Relaxed structures from a DFT study of Ga on W's site in free-standing monolayer 2H-WS2

They can include metastable forms and reference structures, such as a clean host or a free molecule. Learned potentials proposed many of the starting structures, and made any amorphous part.

A slab (GaS72W35, charge +1), relaxed in HSE06:
108
Lattice="18.9535 0 0 -9.4768 16.4142 0 0 0 19" pbc="T T F"
S 6.33 1.827 7.939
S 9.482 1.825 7.938
S 12.644 1.825 7.94
S -1.581 4.63 7.92
S 1.597 4.619 7.927
S 4.75 4.568 7.939
S 7.905 4.559 7.94
S 11.062 4.556 7.942
S 14.218 4.552 7.94
S -3.163 7.307 7.941
S 0.002 7.322 7.939
S 3.165 7.31 7.936
S 6.323 7.292 7.938
S 9.481 7.288 7.94
S 12.637 7.29 7.938
S -4.735 10.026 7.938
S -1.581 10.037 7.937
S 1.574 10.034 7.937
S 4.728 10.017 7.936
S 7.896 10.016 7.939
S 11.059 10.019 7.939
S -6.293 12.743 7.929
S 6.275 12.721 7.926
S -3.151 12.762 7.94
S -0.006 12.765 7.937
S 3.137 12.751 7.939
S -4.706 15.493 7.929
S -1.573 15.502 7.938
S 1.567 15.5 7.941
S 4.676 15.468 7.92
S 3.166 1.832 7.951
S 15.841 1.797 7.972
S 0.005 1.933 7.957
S 9.473 12.756 7.95
S 7.804 15.443 7.956
S -7.862 15.482 7.955
Ga -0.002 0.002 9.49
W 6.331 0 9.499
W 9.474 0.004 9.5
W 4.754 2.744 9.499
W 7.907 2.736 9.499
W 11.062 2.73 9.5
W 14.225 2.73 9.5
W 1.622 2.832 9.499
W -1.561 2.865 9.501
W -3.163 5.483 9.5
W 0.004 5.505 9.5
W 3.172 5.497 9.499
W 6.326 5.473 9.499
W 9.482 5.468 9.5
W 12.643 5.47 9.5
W -1.581 8.222 9.5
W 1.584 8.219 9.499
W 4.742 8.205 9.499
W 7.9 8.199 9.499
W 11.061 8.198 9.499
W 14.21 8.208 9.499
W -6.311 10.932 9.499
W -3.157 10.94 9.499
W -0.004 10.945 9.499
W 3.151 10.933 9.499
W 6.303 10.919 9.499
W 9.477 10.925 9.499
W -7.854 13.624 9.497
W 7.835 13.593 9.499
W -4.729 13.673 9.498
W -1.576 13.678 9.499
W 1.566 13.672 9.5
W 4.711 13.658 9.5
W 6.215 16.333 9.5
W -6.249 16.404 9.497
W 3.147 16.412 9.5
S 3.166 1.831 11.046
S 15.841 1.797 11.029
S 0.005 1.932 11.04
S 9.474 12.757 11.046
S 7.807 15.444 11.039
S -7.867 15.485 11.035
S 6.329 1.827 11.059
S 9.482 1.825 11.061
S 12.643 1.825 11.06
S -1.581 4.631 11.08
S 1.597 4.618 11.072
S 4.75 4.568 11.059
S 7.905 4.559 11.059
S 11.062 4.556 11.057
S 14.218 4.552 11.06
S -3.164 7.308 11.058
S 0.002 7.322 11.061
S 3.166 7.31 11.062
S 6.323 7.292 11.06
S 9.481 7.289 11.059
S 12.637 7.291 11.061
S -4.736 10.026 11.06
S -1.581 10.037 11.062
S 1.574 10.034 11.062
S 4.729 10.018 11.062
S 7.896 10.017 11.059
S 11.059 10.019 11.059
S -6.294 12.744 11.068
S 6.276 12.722 11.072
S -3.152 12.763 11.058
S -0.006 12.765 11.062
S 3.137 12.751 11.061
S -4.707 15.493 11.068
S -1.574 15.502 11.06
S 1.566 15.5 11.058
S 4.676 15.468 11.08

A slab (GaS72W35, net moment 3 μB), relaxed in HSE06:
108
Lattice="18.9535 0 0 -9.4768 16.4142 0 0 0 19" pbc="T T F"
S 6.323 1.825 7.941
S 9.477 1.825 7.94
S 12.63 1.825 7.941
S -1.587 4.61 7.926
S 1.587 4.61 7.926
S 4.742 4.563 7.941
S 7.899 4.56 7.941
S 11.055 4.56 7.941
S 14.211 4.564 7.941
S -3.162 7.307 7.939
S 0 7.314 7.94
S 3.162 7.307 7.939
S 6.319 7.294 7.94
S 9.477 7.294 7.941
S 12.634 7.295 7.94
S -4.731 10.023 7.939
S -1.577 10.033 7.937
S 1.576 10.033 7.937
S 4.73 10.022 7.939
S 7.896 10.025 7.941
S 11.057 10.026 7.941
S -6.278 12.735 7.927
S 6.278 12.734 7.926
S -3.143 12.757 7.94
S -0.001 12.763 7.937
S 3.142 12.757 7.94
S -4.691 15.484 7.927
S -1.569 15.499 7.939
S 1.568 15.499 7.939
S 4.69 15.484 7.926
S 3.154 1.821 7.959
S 15.8 1.821 7.959
S 0 1.897 7.963
S 9.477 12.772 7.959
S -7.833 15.465 7.963
S 7.833 15.465 7.962
Ga -0.001 0.001 9.503
W 9.476 0.001 9.499
W 4.746 2.74 9.5
W 7.9 2.736 9.499
W 11.053 2.736 9.499
W 14.208 2.74 9.499
W -1.599 2.828 9.5
W 1.599 2.828 9.501
W -3.164 5.49 9.499
W 0 5.497 9.5
W 3.164 5.49 9.5
W 6.319 5.474 9.499
W 9.477 5.471 9.499
W 12.634 5.474 9.499
W -4.74 8.207 9.499
W -1.581 8.217 9.499
W 1.581 8.217 9.499
W 4.739 8.206 9.499
W 7.896 8.204 9.5
W 11.058 8.204 9.5
W -6.304 10.929 9.5
W -3.152 10.937 9.499
W 0 10.943 9.499
W 3.151 10.936 9.499
W 6.304 10.929 9.5
W 9.476 10.934 9.5
W -7.828 13.616 9.5
W 7.827 13.615 9.5
W -4.717 13.666 9.5
W -1.57 13.675 9.499
W 1.57 13.675 9.499
W 4.716 13.666 9.5
W -6.229 16.385 9.501
W -3.141 16.409 9.5
W 3.14 16.409 9.499
W 6.228 16.385 9.5
S 3.154 1.821 11.041
S 15.8 1.821 11.04
S 0 1.9 11.04
S 9.476 12.772 11.041
S -7.833 15.465 11.039
S 7.832 15.465 11.039
S 6.323 1.825 11.058
S 9.477 1.825 11.059
S 12.63 1.825 11.058
S -1.587 4.611 11.073
S 1.587 4.611 11.073
S 4.742 4.564 11.058
S 7.899 4.56 11.057
S 11.055 4.56 11.057
S 14.211 4.564 11.058
S -3.162 7.307 11.06
S 0 7.315 11.059
S 3.162 7.307 11.06
S 6.319 7.294 11.059
S 9.477 7.293 11.057
S 12.634 7.294 11.059
S -4.73 10.022 11.06
S -1.576 10.033 11.061
S 1.576 10.033 11.061
S 4.73 10.022 11.06
S 7.895 10.025 11.058
S 11.058 10.025 11.058
S -6.278 12.735 11.074
S 6.277 12.734 11.073
S -3.143 12.757 11.059
S 0 12.763 11.061
S 3.142 12.757 11.059
S -4.691 15.483 11.074
S -1.568 15.499 11.06
S 1.567 15.499 11.06
S 4.69 15.484 11.073

A slab (GaS72W35, net moment 1 μB), relaxed in HSE06:
108
Lattice="18.9535 0 0 -9.4768 16.4142 0 0 0 19" pbc="T T F"
S 6.324 1.825 7.942
S 9.477 1.825 7.94
S 12.63 1.825 7.941
S -1.586 4.608 7.928
S 1.588 4.61 7.927
S 4.743 4.564 7.941
S 7.899 4.56 7.942
S 11.055 4.56 7.942
S 14.212 4.564 7.941
S -3.162 7.306 7.939
S 0 7.314 7.94
S 3.162 7.307 7.939
S 6.32 7.294 7.94
S 9.477 7.293 7.942
S 12.635 7.294 7.94
S -4.73 10.022 7.94
S -1.576 10.032 7.938
S 1.576 10.033 7.938
S 4.73 10.022 7.939
S 7.896 10.025 7.941
S 11.058 10.025 7.942
S -6.278 12.735 7.928
S 6.278 12.733 7.927
S -3.142 12.757 7.941
S 0 12.763 7.938
S 3.142 12.757 7.94
S -4.69 15.483 7.928
S -1.568 15.499 7.94
S 1.569 15.499 7.939
S 4.693 15.484 7.928
S 3.155 1.82 7.959
S 15.799 1.821 7.958
S 0.003 1.897 7.963
S 9.478 12.772 7.959
S -7.829 15.463 7.961
S 7.833 15.462 7.962
W 9.477 0.001 9.5
W 4.746 2.741 9.5
W 7.901 2.736 9.5
W 11.054 2.736 9.5
W 14.208 2.74 9.5
W -1.6 2.822 9.501
W 1.599 2.827 9.5
W -3.164 5.49 9.5
W 0.001 5.497 9.5
W 3.165 5.49 9.5
W 6.32 5.474 9.5
W 9.477 5.471 9.5
W 12.634 5.474 9.5
W -4.739 8.206 9.5
W -1.581 8.216 9.5
W 1.581 8.217 9.499
W 4.74 8.206 9.5
W 7.896 8.204 9.5
W 11.058 8.204 9.5
W -6.304 10.929 9.5
W -3.151 10.936 9.5
W 0 10.943 9.5
W 3.151 10.936 9.5
W 6.304 10.928 9.5
W 9.476 10.934 9.5
W -7.829 13.614 9.501
W 7.828 13.616 9.5
W -4.716 13.666 9.5
W -1.57 13.675 9.5
W 1.571 13.675 9.5
W 4.717 13.665 9.5
Ga -9.474 16.412 9.499
W -6.228 16.387 9.501
W -3.14 16.409 9.5
W 3.14 16.409 9.5
W 6.232 16.389 9.5
S 3.155 1.82 11.042
S 15.799 1.821 11.042
S 0.003 1.899 11.038
S 9.478 12.772 11.042
S -7.83 15.464 11.039
S 7.834 15.463 11.038
S 6.324 1.826 11.058
S 9.477 1.825 11.059
S 12.63 1.825 11.058
S -1.586 4.609 11.072
S 1.588 4.611 11.073
S 4.743 4.564 11.059
S 7.899 4.56 11.058
S 11.055 4.56 11.058
S 14.212 4.564 11.058
S -3.161 7.306 11.06
S 0 7.314 11.059
S 3.162 7.307 11.06
S 6.32 7.294 11.059
S 9.477 7.293 11.058
S 12.635 7.294 11.06
S -4.73 10.022 11.06
S -1.576 10.032 11.061
S 1.576 10.032 11.061
S 4.73 10.022 11.06
S 7.896 10.024 11.059
S 11.058 10.025 11.059
S -6.277 12.735 11.073
S 6.278 12.733 11.073
S -3.142 12.757 11.06
S 0 12.763 11.061
S 3.142 12.757 11.059
S -4.69 15.483 11.073
S -1.567 15.499 11.06
S 1.569 15.499 11.06
S 4.693 15.484 11.072

A slab (GaS72W35, net moment 1 μB), relaxed in HSE06:
108
Lattice="18.9535 0 0 -9.4768 16.4142 0 0 0 19" pbc="T T F"
S 6.324 1.825 7.941
S 9.477 1.826 7.939
S 12.631 1.826 7.941
S -1.587 4.611 7.927
S 1.587 4.608 7.928
S 4.743 4.564 7.94
S 7.899 4.56 7.941
S 11.055 4.56 7.941
S 14.212 4.564 7.94
S -3.162 7.307 7.938
S 0 7.315 7.939
S 3.162 7.306 7.938
S 6.32 7.294 7.939
S 9.477 7.294 7.941
S 12.635 7.295 7.939
S -4.73 10.023 7.939
S -1.576 10.033 7.937
S 1.577 10.033 7.937
S 4.73 10.022 7.939
S 7.897 10.026 7.941
S 11.058 10.026 7.941
S -6.278 12.735 7.927
S 6.278 12.735 7.927
S -3.142 12.757 7.94
S 0 12.763 7.937
S 3.142 12.757 7.94
S -4.693 15.484 7.928
S -1.568 15.5 7.939
S 1.568 15.5 7.939
S 4.691 15.484 7.927
S 3.155 1.821 7.957
S 15.8 1.82 7.959
S -0.002 1.897 7.963
S 9.476 12.773 7.959
S -7.834 15.464 7.963
S 7.83 15.463 7.961
W 9.477 0.002 9.499
W 4.746 2.74 9.5
W 7.901 2.736 9.499
W 11.053 2.736 9.499
W 14.208 2.741 9.5
W -1.598 2.827 9.5
W 1.601 2.823 9.5
W -3.164 5.491 9.499
W 0 5.497 9.499
W 3.165 5.49 9.499
W 6.32 5.474 9.499
W 9.477 5.472 9.499
W 12.634 5.474 9.499
W -4.739 8.207 9.499
W -1.581 8.217 9.499
W 1.581 8.217 9.499
W 4.74 8.206 9.499
W 7.896 8.204 9.499
W 11.058 8.205 9.499
W -6.304 10.929 9.5
W -3.151 10.937 9.499
W 0 10.943 9.499
W 3.151 10.936 9.499
W 6.305 10.929 9.5
W 9.478 10.934 9.5
W -7.827 13.617 9.501
W 7.829 13.614 9.5
W -4.716 13.665 9.5
W -1.57 13.675 9.499
W 1.57 13.675 9.499
W 4.716 13.666 9.5
W -6.232 16.39 9.5
W -3.14 16.41 9.5
W 3.14 16.41 9.499
W 6.228 16.387 9.5
Ga 9.472 16.412 9.502
S 3.156 1.822 11.043
S 15.799 1.82 11.041
S -0.002 1.899 11.039
S 9.476 12.772 11.041
S -7.834 15.464 11.038
S 7.829 15.463 11.04
S 6.324 1.825 11.058
S 9.477 1.826 11.059
S 12.63 1.826 11.058
S -1.587 4.612 11.073
S 1.587 4.609 11.071
S 4.743 4.564 11.058
S 7.899 4.56 11.057
S 11.055 4.561 11.057
S 14.212 4.565 11.058
S -3.162 7.308 11.06
S 0 7.315 11.059
S 3.162 7.306 11.06
S 6.32 7.294 11.059
S 9.477 7.294 11.057
S 12.635 7.295 11.059
S -4.729 10.023 11.06
S -1.576 10.033 11.061
S 1.577 10.033 11.061
S 4.73 10.022 11.06
S 7.896 10.025 11.058
S 11.059 10.025 11.059
S -6.277 12.734 11.074
S 6.278 12.734 11.072
S -3.142 12.757 11.059
S 0 12.763 11.061
S 3.142 12.757 11.059
S -4.692 15.484 11.072
S -1.568 15.499 11.06
S 1.568 15.5 11.06
S 4.69 15.484 11.072

A slab (GaS72W35, charge +2, net moment 1 μB), relaxed in HSE06:
108
Lattice="18.9535 0 0 -9.4768 16.4142 0 0 0 19" pbc="T T F"
S 6.316 1.828 7.938
S 9.477 1.824 7.935
S 12.639 1.828 7.938
S -1.59 4.639 7.918
S 1.59 4.638 7.918
S 4.743 4.556 7.938
S 7.898 4.555 7.941
S 11.056 4.555 7.94
S 14.211 4.557 7.938
S -3.166 7.311 7.939
S 0 7.328 7.938
S 3.167 7.31 7.939
S 6.321 7.288 7.935
S 9.477 7.284 7.937
S 12.633 7.289 7.935
S -4.732 10.02 7.935
S -1.577 10.038 7.935
S 1.579 10.038 7.935
S 4.733 10.02 7.935
S 7.895 10.011 7.936
S 11.059 10.011 7.936
S -6.287 12.727 7.925
S 6.287 12.727 7.925
S 9.478 12.744 7.945
S -3.144 12.756 7.938
S 0.001 12.767 7.935
S 3.146 12.756 7.938
S -7.831 15.458 7.949
S -4.689 15.476 7.919
S -1.572 15.503 7.94
S 1.573 15.503 7.94
S 4.69 15.476 7.921
S 3.122 1.809 7.965
S 15.831 1.811 7.965
S 0 1.957 7.958
S 7.832 15.458 7.95
W 6.323 0.003 9.499
W 9.477 0.007 9.499
W 12.631 0.003 9.499
W 4.735 2.734 9.499
W 7.9 2.729 9.499
W 11.054 2.73 9.499
W 14.219 2.735 9.5
W -1.585 2.877 9.501
W 1.585 2.877 9.501
W -3.17 5.489 9.5
W 0 5.508 9.5
W 3.17 5.488 9.5
W 6.316 5.47 9.499
W 9.477 5.466 9.499
W 12.637 5.471 9.499
W -1.583 8.224 9.499
W 1.584 8.224 9.499
W 4.746 8.206 9.499
W 7.897 8.193 9.499
W 11.057 8.193 9.498
W 14.208 8.206 9.499
W -3.155 10.936 9.499
W 0.001 10.947 9.499
W 3.156 10.936 9.499
W 6.309 10.921 9.498
W 9.477 10.918 9.497
W 12.646 10.921 9.498
W -7.85 13.601 9.495
W 7.851 13.601 9.495
W -4.724 13.665 9.497
W -1.571 13.675 9.499
W 1.572 13.675 9.499
W 4.724 13.664 9.498
W -6.226 16.353 9.497
W 6.228 16.353 9.498
Ga 9.477 16.4 9.48
S 3.122 1.807 11.033
S 15.831 1.809 11.035
S 0 1.957 11.039
S 9.478 12.746 11.047
S -7.838 15.463 11.034
S 7.839 15.462 11.034
S 6.316 1.827 11.061
S 9.477 1.824 11.064
S 12.638 1.827 11.061
S -1.591 4.64 11.082
S 1.591 4.639 11.082
S 4.744 4.556 11.061
S 7.898 4.555 11.058
S 11.056 4.556 11.058
S 14.21 4.557 11.061
S -3.167 7.312 11.06
S 0 7.328 11.061
S 3.167 7.311 11.06
S 6.321 7.289 11.063
S 9.477 7.284 11.06
S 12.633 7.289 11.062
S -4.733 10.021 11.062
S -1.578 10.038 11.062
S 1.579 10.038 11.063
S 4.734 10.021 11.062
S 7.896 10.012 11.059
S 11.059 10.012 11.059
S -6.289 12.729 11.068
S 6.289 12.729 11.069
S -3.146 12.757 11.058
S 0.001 12.767 11.063
S 3.146 12.757 11.059
S -4.691 15.476 11.076
S -1.572 15.503 11.057
S 1.573 15.503 11.058
S 4.692 15.476 11.076

A slab (GaS72W35, charge -1, net moment 2 μB), relaxed in r2SCAN+rVV10:
108
Lattice="19.0199 0 0 -9.5099 16.4717 0 0 0 19" pbc="T T F"
S 3.197 1.845 7.936
S 6.356 1.832 7.939
S 9.516 1.831 7.937
S 12.682 1.829 7.938
S -1.584 4.62 7.924
S 1.598 4.602 7.931
S 4.765 4.587 7.939
S 7.933 4.579 7.937
S 11.101 4.576 7.939
S 14.269 4.574 7.938
S -3.169 7.329 7.937
S 0.004 7.333 7.937
S 3.172 7.328 7.934
S 6.345 7.324 7.937
S 9.514 7.324 7.939
S 12.683 7.321 7.937
S -4.746 10.061 7.937
S -1.582 10.066 7.934
S 1.579 10.064 7.934
S 4.743 10.055 7.935
S 7.926 10.067 7.938
S 11.097 10.068 7.938
S -6.3 12.788 7.923
S -3.156 12.807 7.937
S -0.003 12.806 7.934
S 3.146 12.797 7.935
S 6.29 12.774 7.92
S 4.699 15.53 7.921
S -4.724 15.553 7.93
S -1.577 15.553 7.934
S 1.57 15.551 7.935
S 15.87 1.818 7.96
S 0.003 1.883 7.962
S 9.51 12.834 7.959
S -7.877 15.531 7.961
S 7.845 15.509 7.962
Ga 0.038 0.021 9.503
W 3.243 0.03 9.501
W 9.508 -0.001 9.5
W 7.936 2.749 9.5
W 11.1 2.744 9.5
W 14.268 2.744 9.501
W -1.581 2.831 9.502
W 1.648 2.792 9.502
W 4.773 2.755 9.5
W -3.168 5.504 9.501
W 0.005 5.509 9.501
W 3.173 5.51 9.5
W 6.35 5.497 9.5
W 9.516 5.493 9.5
W 12.685 5.493 9.5
W -4.752 8.236 9.5
W -1.582 8.244 9.5
W 1.588 8.242 9.5
W 4.754 8.234 9.5
W 7.927 8.239 9.5
W 11.101 8.238 9.5
W -6.326 10.975 9.5
W -3.161 10.978 9.5
W -0.002 10.979 9.5
W 3.158 10.972 9.5
W 6.322 10.966 9.5
W 9.511 10.983 9.5
W -7.847 13.685 9.5
W -4.736 13.72 9.5
W -1.577 13.725 9.5
W 1.572 13.72 9.5
W 4.724 13.707 9.5
W 7.839 13.662 9.5
W 6.243 16.428 9.5
W -3.151 16.463 9.5
W 3.149 16.462 9.5
S 15.87 1.817 11.042
S 0.004 1.885 11.043
S 9.509 12.834 11.041
S -7.875 15.531 11.042
S 7.845 15.509 11.038
S 3.199 1.845 11.066
S 6.356 1.832 11.061
S 9.516 1.831 11.063
S 12.682 1.829 11.062
S -1.584 4.621 11.079
S 1.599 4.603 11.071
S 4.766 4.587 11.061
S 7.933 4.579 11.062
S 11.1 4.576 11.061
S 14.269 4.575 11.063
S -3.169 7.329 11.064
S 0.004 7.334 11.064
S 3.172 7.328 11.067
S 6.345 7.324 11.063
S 9.514 7.323 11.061
S 12.683 7.322 11.063
S -4.746 10.061 11.064
S -1.583 10.067 11.067
S 1.579 10.064 11.066
S 4.743 10.055 11.065
S 7.926 10.067 11.062
S 11.097 10.068 11.062
S -6.3 12.788 11.078
S -3.156 12.807 11.063
S -0.003 12.806 11.066
S 3.146 12.797 11.065
S 6.29 12.774 11.08
S 4.699 15.53 11.08
S -4.724 15.553 11.07
S -1.577 15.553 11.066
S 1.57 15.551 11.065

A slab (GaS72W35, charge -1), relaxed in r2SCAN+rVV10:
108
Lattice="19.0199 0 0 -9.5099 16.4717 0 0 0 19" pbc="T T F"
S 3.168 1.828 7.947
S 6.346 1.833 7.937
S 9.514 1.832 7.937
S 12.682 1.832 7.936
S 15.864 1.824 7.949
S -1.588 4.619 7.93
S 1.597 4.622 7.93
S 4.761 4.58 7.937
S 7.929 4.577 7.938
S 11.099 4.576 7.938
S 14.267 4.577 7.937
S -3.169 7.331 7.935
S 0.003 7.342 7.934
S 3.175 7.333 7.935
S 6.343 7.322 7.937
S 9.514 7.321 7.938
S 12.683 7.321 7.937
S -4.745 10.061 7.935
S -1.58 10.069 7.934
S 1.584 10.069 7.934
S 4.749 10.06 7.935
S 7.927 10.063 7.937
S 11.098 10.064 7.937
S -6.306 12.786 7.931
S -3.151 12.803 7.935
S 0.002 12.809 7.934
S 3.154 12.802 7.934
S 6.307 12.782 7.929
S 9.512 12.819 7.948
S -4.713 15.544 7.93
S 4.716 15.541 7.93
S -1.573 15.555 7.935
S 1.578 15.554 7.935
S 0.007 1.916 7.956
S -7.855 15.52 7.957
S 7.854 15.511 7.956
Ga 0.001 0.001 9.503
W 9.513 0.001 9.5
W 4.761 2.749 9.5
W 7.931 2.746 9.5
W 11.098 2.745 9.5
W 14.268 2.746 9.5
W -1.597 2.816 9.5
W 1.611 2.818 9.5
W -3.171 5.508 9.5
W 0.004 5.522 9.5
W 3.179 5.51 9.5
W 6.344 5.494 9.5
W 9.514 5.491 9.5
W 12.684 5.493 9.5
W -4.752 8.237 9.5
W -1.582 8.246 9.5
W 1.588 8.246 9.5
W 4.757 8.237 9.5
W 7.927 8.236 9.5
W 11.1 8.235 9.5
W -6.325 10.971 9.5
W -3.16 10.978 9.5
W 0.002 10.982 9.5
W 3.164 10.977 9.5
W 6.329 10.968 9.5
W 9.512 10.979 9.5
W -7.875 13.676 9.5
W -4.728 13.714 9.5
W -1.575 13.723 9.5
W 1.579 13.722 9.5
W 4.731 13.711 9.5
W 7.875 13.673 9.5
W 6.273 16.449 9.5
W -6.267 16.458 9.5
W -3.151 16.469 9.5
W 3.156 16.468 9.5
S 0.007 1.915 11.044
S -7.855 15.52 11.044
S 7.854 15.511 11.044
S 3.168 1.828 11.053
S 6.346 1.833 11.063
S 9.514 1.832 11.063
S 12.682 1.832 11.063
S 15.864 1.824 11.051
S -1.588 4.619 11.07
S 1.597 4.622 11.071
S 4.761 4.58 11.063
S 7.929 4.577 11.062
S 11.099 4.576 11.062
S 14.267 4.576 11.063
S -3.169 7.331 11.065
S 0.003 7.342 11.066
S 3.175 7.333 11.065
S 6.344 7.322 11.063
S 9.514 7.321 11.062
S 12.683 7.321 11.063
S -4.745 10.061 11.065
S -1.58 10.069 11.066
S 1.584 10.069 11.066
S 4.749 10.06 11.065
S 7.927 10.063 11.063
S 11.098 10.064 11.063
S -6.306 12.786 11.07
S -3.151 12.803 11.065
S 0.002 12.809 11.066
S 3.154 12.802 11.066
S 6.307 12.782 11.07
S 9.512 12.819 11.052
S -4.713 15.544 11.07
S 4.716 15.541 11.07
S -1.573 15.555 11.065
S 1.579 15.554 11.065

A slab (GaS72W35, charge -1, net moment 2 μB), relaxed in HSE06:
108
Lattice="18.9535 0 0 -9.4768 16.4142 0 0 0 19" pbc="T T F"
S 3.19 1.841 7.939
S 6.335 1.826 7.943
S 9.482 1.825 7.941
S 12.636 1.822 7.942
S -1.58 4.605 7.926
S 1.593 4.586 7.934
S 4.749 4.573 7.942
S 7.905 4.564 7.941
S 11.061 4.561 7.942
S 14.218 4.559 7.942
S -3.159 7.304 7.94
S 0.003 7.308 7.94
S 3.16 7.303 7.937
S 6.322 7.299 7.941
S 9.48 7.298 7.943
S 12.638 7.296 7.94
S -4.731 10.026 7.94
S -1.579 10.031 7.937
S 1.572 10.029 7.938
S 4.725 10.019 7.939
S 7.896 10.032 7.942
S 11.057 10.033 7.942
S -6.278 12.743 7.926
S 6.264 12.728 7.924
S -3.147 12.763 7.941
S -0.005 12.761 7.938
S 3.133 12.752 7.939
S -4.709 15.501 7.934
S -1.572 15.499 7.937
S 1.562 15.496 7.939
S 4.679 15.475 7.925
S 15.813 1.812 7.965
S 0.003 1.879 7.964
S 9.476 12.788 7.965
S -7.847 15.475 7.963
S 7.811 15.452 7.967
Ga 0.043 0.024 9.501
W 3.232 0.034 9.5
W 9.473 -0.001 9.499
W 4.758 2.747 9.499
W 7.909 2.74 9.499
W 11.06 2.735 9.499
W 14.215 2.735 9.5
W -1.577 2.824 9.5
W 1.646 2.782 9.5
W -3.158 5.486 9.499
W 0.003 5.49 9.499
W 3.162 5.492 9.499
W 6.328 5.479 9.499
W 9.482 5.474 9.499
W 12.64 5.474 9.499
W -4.737 8.208 9.499
W -1.578 8.215 9.499
W 1.582 8.213 9.499
W 4.736 8.205 9.499
W 7.898 8.21 9.499
W 11.061 8.209 9.499
W -6.305 10.936 9.5
W -3.151 10.94 9.499
W -0.004 10.94 9.499
W 3.145 10.933 9.499
W 6.297 10.926 9.5
W 9.476 10.943 9.5
W -7.819 13.636 9.5
W 7.807 13.613 9.5
W -4.721 13.672 9.5
W -1.573 13.677 9.499
W 1.564 13.672 9.499
W 4.704 13.658 9.5
W -3.14 16.406 9.499
W 3.134 16.405 9.5
W 6.216 16.369 9.5
S 15.813 1.812 11.035
S 0.003 1.882 11.038
S 9.476 12.788 11.035
S -7.847 15.476 11.037
S 7.812 15.452 11.033
S 3.19 1.842 11.06
S 6.335 1.826 11.056
S 9.482 1.825 11.057
S 12.636 1.822 11.057
S -1.58 4.606 11.073
S 1.593 4.586 11.064
S 4.749 4.573 11.055
S 7.905 4.564 11.057
S 11.061 4.561 11.056
S 14.218 4.559 11.057
S -3.159 7.304 11.058
S 0.003 7.308 11.057
S 3.16 7.303 11.061
S 6.322 7.298 11.057
S 9.48 7.298 11.056
S 12.638 7.296 11.058
S -4.73 10.026 11.058
S -1.578 10.031 11.061
S 1.572 10.029 11.06
S 4.724 10.018 11.06
S 7.896 10.031 11.057
S 11.057 10.033 11.057
S -6.277 12.743 11.074
S 6.264 12.728 11.076
S -3.146 12.762 11.058
S -0.005 12.761 11.061
S 3.133 12.751 11.06
S -4.708 15.501 11.065
S -1.572 15.499 11.061
S 1.562 15.496 11.06
S 4.678 15.475 11.075

A slab (GaS72W35, charge -1), relaxed in HSE06:
108
Lattice="18.9535 0 0 -9.4768 16.4142 0 0 0 19" pbc="T T F"
S 9.477 1.82 7.821
S 12.649 1.813 7.797
S 15.867 1.78 7.801
S 1.617 4.612 7.829
S 4.75 4.565 7.848
S 7.904 4.556 7.831
S 11.065 4.555 7.815
S 14.23 4.553 7.796
S -1.568 4.656 7.784
S -3.164 7.324 7.814
S 0.006 7.333 7.817
S 3.165 7.314 7.827
S 6.324 7.292 7.836
S 9.483 7.292 7.831
S 12.639 7.296 7.821
S 1.565 10.039 7.823
S 4.725 10.016 7.828
S 7.898 10.019 7.849
S -4.752 10.051 7.838
S -1.595 10.051 7.825
S 3.129 12.742 7.818
S 6.291 12.709 7.832
S -0.026 12.77 7.825
S 4.661 15.444 7.786
S -1.604 15.503 7.838
S 1.552 15.491 7.815
S 3.186 1.812 7.896
S 6.319 1.822 7.856
S 0.044 1.952 7.884
S 11.058 10.031 7.857
S 9.499 12.75 7.898
S -6.356 12.802 7.901
S -3.193 12.786 7.86
S 7.809 15.401 7.89
S -4.788 15.517 7.9
S -8.108 15.625 8.161
W 14.248 2.717 9.337
W -1.512 2.855 9.32
W 6.246 16.296 9.324
W 7.915 2.736 9.393
W 11.075 2.725 9.366
W 1.662 2.827 9.42
W 4.76 2.754 9.424
W -3.159 5.492 9.361
W 0.01 5.522 9.377
W 3.173 5.514 9.398
W 6.332 5.474 9.395
W 9.49 5.464 9.382
W 12.654 5.46 9.366
W -4.741 8.214 9.381
W -1.581 8.228 9.378
W 1.58 8.226 9.385
W 4.736 8.208 9.392
W 7.902 8.193 9.396
W 11.065 8.191 9.393
W -6.313 10.942 9.42
W -3.166 10.947 9.398
W 3.143 10.932 9.386
W 6.288 10.909 9.4
W 9.471 10.915 9.426
W -0.013 10.95 9.385
W 4.699 13.644 9.379
W 7.859 13.561 9.425
W -4.752 13.686 9.448
W -1.587 13.682 9.398
W 1.56 13.669 9.378
W -3.156 16.41 9.419
W -0.007 16.413 9.381
W 3.141 16.404 9.362
W 3.204 0.047 9.519
W 11.038 13.617 9.521
Ga -9.381 16.351 9.949
S 15.88 1.775 10.837
S 9.503 1.823 10.937
S 12.673 1.82 10.911
S 11.08 4.546 10.926
S 14.237 4.529 10.91
S -1.579 4.616 10.928
S 7.918 4.559 10.947
S -3.16 7.303 10.93
S -0.003 7.328 10.942
S 9.488 7.277 10.948
S 12.65 7.273 10.937
S -1.584 10.036 10.948
S 1.564 10.039 10.946
S -0.007 12.767 10.948
S 3.128 12.752 10.943
S 1.571 15.499 10.931
S 4.687 15.473 10.931
S 6.351 1.834 10.967
S 3.201 1.888 11.014
S 0.024 2.001 10.979
S 1.597 4.644 10.967
S 4.757 4.593 10.963
S 3.159 7.324 10.956
S 6.322 7.293 10.952
S -4.732 10.018 10.959
S 4.712 10.016 10.957
S 7.878 9.997 10.965
S 11.064 9.997 10.968
S -6.293 12.721 11.023
S 6.252 12.708 10.97
S 9.443 12.698 11.016
S -3.149 12.761 10.969
S 7.75 15.391 10.987
S -4.686 15.504 11.022
S -1.565 15.503 10.958
S -7.741 15.413 11.216
